Relaxed structures from a DFT study of Cl on O's site in Zn2SnO4 (P4122)

They can include metastable forms and reference structures, such as a clean host or a free molecule. Learned potentials proposed many of the starting structures, and made any amorphous part.

A periodic cell (ClO63Sn16Zn32, net moment 1 μB), relaxed in DD-RSH-CAM:
112
Lattice="6.133 6.133 -8.6148 6.133 -6.133 -8.6148 -6.133 6.133 -8.6148" pbc="T T T"
Zn 4.751 6.123 -23.718
O 4.501 6.005 -21.668
O 4.543 3.191 -21.64
Zn 6.136 4.756 -21.518
O 7.735 3.199 -21.433
Zn 4.005 7.663 -20.848
O 2.944 4.535 -19.501
Sn 7.585 3.041 -19.392
O 6.261 4.551 -19.427
O 2.929 1.587 -19.279
O 6.215 1.573 -19.335
O 9.068 1.584 -19.278
O 2.84 7.704 -19.292
Zn 4.6 4.587 -18.312
O 1.579 0.089 -17.278
O 7.716 0.083 -17.283
O 1.595 2.933 -17.328
O 7.729 2.924 -17.339
O 1.59 6.223 -17.277
O 1.604 9.062 -17.331
O 4.553 0.081 -17.185
O 10.7 0.102 -17.16
Zn 0.015 1.406 -17.221
Sn 3.069 1.446 -17.228
Zn 6.126 1.389 -17.238
Sn 9.199 1.447 -17.224
O 4.571 6.22 -17.152
Zn 0.017 7.524 -17.221
Sn 3.082 7.579 -17.23
O 4.538 2.931 -17.132
Zn 1.553 4.588 -16.155
Zn 7.685 4.556 -16.142
O 3.198 1.598 -15.176
O 9.329 1.607 -15.172
O 3.208 7.723 -15.175
Zn 4.724 -0.003 -15.083
O -0.09 1.592 -15.11
O 6.024 1.574 -15.146
Sn -1.448 3.086 -15.108
Sn 4.678 3.071 -15.086
Zn -1.378 6.135 -15.059
Zn 4.713 6.127 -15.057
O -0.081 7.708 -15.128
Sn -1.433 9.198 -15.069
O 3.204 -1.592 -14.98
O 3.205 4.549 -14.979
O -0.077 4.557 -15.013
O 6.045 4.554 -15.027
O -0.078 10.686 -15.018
Zn 7.63 1.546 -14.043
Zn 1.549 1.551 -13.979
Zn 1.553 7.684 -14.002
O -1.636 3.213 -13.069
O 4.544 -2.929 -13.022
O 4.556 -0.09 -12.974
O 4.547 3.214 -13.031
O -1.567 6.032 -12.961
O 4.57 6.061 -12.978
Sn 3.075 -1.463 -12.941
Sn 9.173 -1.5 -12.945
Zn 6.132 -1.389 -12.919
O 7.732 -0.075 -12.881
Zn 0.012 4.725 -12.91
Sn 3.089 4.713 -12.943
Zn 6.135 4.74 -12.929
O 1.587 6.047 -12.867
O 7.707 -2.943 -12.815
O 1.605 -0.095 -12.846
O 1.637 3.22 -12.772
O 7.743 3.178 -12.818
Zn 4.599 1.553 -11.869
Zn -1.554 7.675 -11.844
O 2.971 -1.624 -10.873
Cl -0.189 1.481 -10.868
O -3.192 4.522 -10.878
O 3.018 4.607 -10.866
Sn 7.593 -3.061 -10.759
O 6.234 -1.573 -10.824
Zn 7.506 0.002 -10.764
Sn 7.553 3.083 -10.759
O 0.142 4.553 -10.799
O 6.228 4.579 -10.824
Zn 1.4 6.175 -10.782
O 6.229 -4.546 -10.709
Zn 1.609 -0.128 -10.716
O 2.92 1.594 -10.651
O 6.194 1.592 -10.708
Sn 1.607 3.185 -10.722
Zn 4.619 -1.556 -9.687
Zn -1.539 4.574 -9.692
Zn 4.643 4.61 -9.657
O 1.6 0.086 -8.66
O 1.582 2.906 -8.711
O 4.569 0.083 -8.564
Sn 3.098 1.445 -8.589
O 4.545 -3.203 -8.524
O -1.571 2.914 -8.5
O 4.542 2.936 -8.508
Zn 0.057 1.354 -8.405
Zn -4.58 4.584 -7.54
Zn 1.539 4.599 -7.52
O 3.211 1.583 -6.553
Sn -1.459 3.071 -6.452
O 3.203 -1.571 -6.371
O -0.089 1.578 -6.444
O 3.188 4.502 -6.375
O -0.094 4.554 -6.405
Zn 1.567 1.545 -5.356
Sn 3.055 -1.434 -4.316
O 1.574 -0.089 -4.249
Zn -1.533 1.556 -3.222
Zn 1.409 0.012 -2.149
